Relaxed structures: NaCaYF6

In NaCaYF6, every Na atom was replaced by Li, K or Ag. Each began in the structure of NaCaYF6, and the atoms and the lattice relaxed within its symmetry.

NaCaYF6 (P3), relaxed in WC (GPAW):
{"group": "P3", "cell": {"a": 5.959, "c": 3.52}, "sites": [["Ca", "1b", "1/3", "2/3", 0.759], ["F", "3d", 0.0705, 0.3852, 0.2638], ["F", "3d", 0.4008, 0.3068, 0.7681], ["Na", "1a", 0, 0, 0.984], ["Y", "1c", "2/3", "1/3", 0.2705]]}

NaCaYF6 (P3), relaxed in mBEEF (VASP):
{"group": "P3", "cell": {"a": 5.996, "c": 3.592}, "sites": [["Ca", "1b", "1/3", "2/3", 0.7564], ["F", "3d", 0.0691, 0.3835, 0.2607], ["F", "3d", 0.3971, 0.3027, 0.7675], ["Na", "1a", 0, 0, 0.9976], ["Y", "1c", "2/3", "1/3", 0.2705]]}

NaCaYF6 (P3), relaxed in HISS (our DFT code):
{"group": "P3", "cell": {"a": 5.971, "c": 3.547}, "sites": [["Ca", "1b", "1/3", "2/3", 0.7583], ["F", "3d", 0.0708, 0.385, 0.2624], ["F", "3d", 0.4007, 0.3065, 0.7687], ["Na", "1a", 0, 0, 0.9863], ["Y", "1c", "2/3", "1/3", 0.2712]]}

LiCaYF6 (P3), relaxed in WC (GPAW):
{"group": "P3", "cell": {"a": 5.735, "c": 3.571}, "sites": [["Ca", "1b", "1/3", "2/3", 0.754], ["F", "3d", 0.0735, 0.3709, 0.2556], ["F", "3d", 0.3872, 0.2943, 0.7694], ["Li", "1a", 0, 0, 0.0103], ["Y", "1c", "2/3", "1/3", 0.2698]]}

LiCaYF6 (P3), relaxed in r2SCAN (our DFT code):
{"group": "P3", "cell": {"a": 5.731, "c": 3.603}, "sites": [["Ca", "1b", "1/3", "2/3", 0.7531], ["F", "3d", 0.0752, 0.3692, 0.2546], ["F", "3d", 0.3854, 0.2931, 0.7696], ["Li", "1a", 0, 0, 0.0133], ["Y", "1c", "2/3", "1/3", 0.27]]}

LiCaYF6 (P3), relaxed in HISS (our DFT code):
{"group": "P3", "cell": {"a": 5.746, "c": 3.598}, "sites": [["Ca", "1b", "1/3", "2/3", 0.7518], ["F", "3d", 0.0737, 0.3685, 0.2529], ["F", "3d", 0.3887, 0.2961, 0.7687], ["Li", "1a", 0, 0, 0.0234], ["Y", "1c", "2/3", "1/3", 0.269]]}

LiCaYF6 (P3), relaxed in HSE06 (our DFT code):
{"group": "P3", "cell": {"a": 5.765, "c": 3.612}, "sites": [["Ca", "1b", "1/3", "2/3", 0.7515], ["F", "3d", 0.0723, 0.368, 0.2528], ["F", "3d", 0.3886, 0.2967, 0.7685], ["Li", "1a", 0, 0, 0.0254], ["Y", "1c", "2/3", "1/3", 0.2685]]}

KCaYF6 (P-6), relaxed in WC (GPAW):
{"group": "P-6", "cell": {"a": 6.248, "c": 3.458}, "sites": [["Ca", "1d", "1/3", "2/3", 0.5], ["F", "3j", 0.0699, 0.4303, 0], ["F", "3k", 0.3951, 0.2806, 0.5], ["K", "1a", 0, 0, 0], ["Y", "1e", "2/3", "1/3", 0]]}

KCaYF6 (P-6), relaxed in r2SCAN (our DFT code):
{"group": "P-6", "cell": {"a": 6.27, "c": 3.478}, "sites": [["Ca", "1d", "1/3", "2/3", 0.5], ["F", "3j", 0.0707, 0.4306, 0], ["F", "3k", 0.3938, 0.2809, 0.5], ["K", "1a", 0, 0, 0], ["Y", "1e", "2/3", "1/3", 0]]}

KCaYF6 (P-6), relaxed in mBEEF (VASP):
{"group": "P-6", "cell": {"a": 6.342, "c": 3.522}, "sites": [["Ca", "1d", "1/3", "2/3", 0.5], ["F", "3j", 0.0681, 0.4309, 0], ["F", "3k", 0.3957, 0.2808, 0.5], ["K", "1a", 0, 0, 0], ["Y", "1e", "2/3", "1/3", 0]]}

KCaYF6 (P-6), relaxed in HISS (our DFT code):
{"group": "P-6", "cell": {"a": 6.285, "c": 3.48}, "sites": [["Ca", "1d", "1/3", "2/3", 0.5], ["F", "3j", 0.0701, 0.4309, 0], ["F", "3k", 0.3966, 0.281, 0.5], ["K", "1a", 0, 0, 0], ["Y", "1e", "2/3", "1/3", 0]]}

KCaYF6 (P-6), relaxed in HSE06 (our DFT code):
{"group": "P-6", "cell": {"a": 6.316, "c": 3.487}, "sites": [["Ca", "1d", "1/3", "2/3", 0.5], ["F", "3j", 0.0699, 0.4314, 0], ["F", "3k", 0.3969, 0.2804, 0.5], ["K", "1a", 0, 0, 0], ["Y", "1e", "2/3", "1/3", 0]]}

AgCaYF6 (P3), relaxed in WC (GPAW):
{"group": "P3", "cell": {"a": 6.092, "c": 3.474}, "sites": [["Ag", "1a", 0, 0, 0.2395], ["Ca", "1b", "1/3", "2/3", 0.7339], ["F", "3d", 0.0732, 0.4092, 0.2337], ["F", "3d", 0.3993, 0.2978, 0.7337], ["Y", "1c", "2/3", "1/3", 0.2337]]}

AgCaYF6 (P3), relaxed in r2SCAN (our DFT code):
{"group": "P3", "cell": {"a": 6.122, "c": 3.492}, "sites": [["Ag", "1a", 0, 0, 0.2328], ["Ca", "1b", "1/3", "2/3", 0.7345], ["F", "3d", 0.0737, 0.4107, 0.2345], ["F", "3d", 0.3972, 0.296, 0.7345], ["Y", "1c", "2/3", "1/3", 0.2346]]}

AgCaYF6 (P3), relaxed in mBEEF (VASP):
{"group": "P3", "cell": {"a": 6.213, "c": 3.554}, "sites": [["Ag", "1a", 0, 0, 0.0855], ["Ca", "1b", "1/3", "2/3", 0.7488], ["F", "3d", 0.07, 0.406, 0.2516], ["F", "3d", 0.406, 0.3045, 0.7542], ["Y", "1c", "2/3", "1/3", 0.2574]]}

AgCaYF6 (P3), relaxed in HISS (our DFT code):
{"group": "P3", "cell": {"a": 6.145, "c": 3.497}, "sites": [["Ag", "1a", 0, 0, 0.2266], ["Ca", "1b", "1/3", "2/3", 0.7351], ["F", "3d", 0.0725, 0.4107, 0.2352], ["F", "3d", 0.4003, 0.2971, 0.7353], ["Y", "1c", "2/3", "1/3", 0.2356]]}

AgCaYF6 (P3), relaxed in HSE06 (our DFT code):
{"group": "P3", "cell": {"a": 6.175, "c": 3.505}, "sites": [["Ag", "1a", 0, 0, 0.2248], ["Ca", "1b", "1/3", "2/3", 0.7353], ["F", "3d", 0.0723, 0.4106, 0.2355], ["F", "3d", 0.4014, 0.2978, 0.7356], ["Y", "1c", "2/3", "1/3", 0.2359]]}
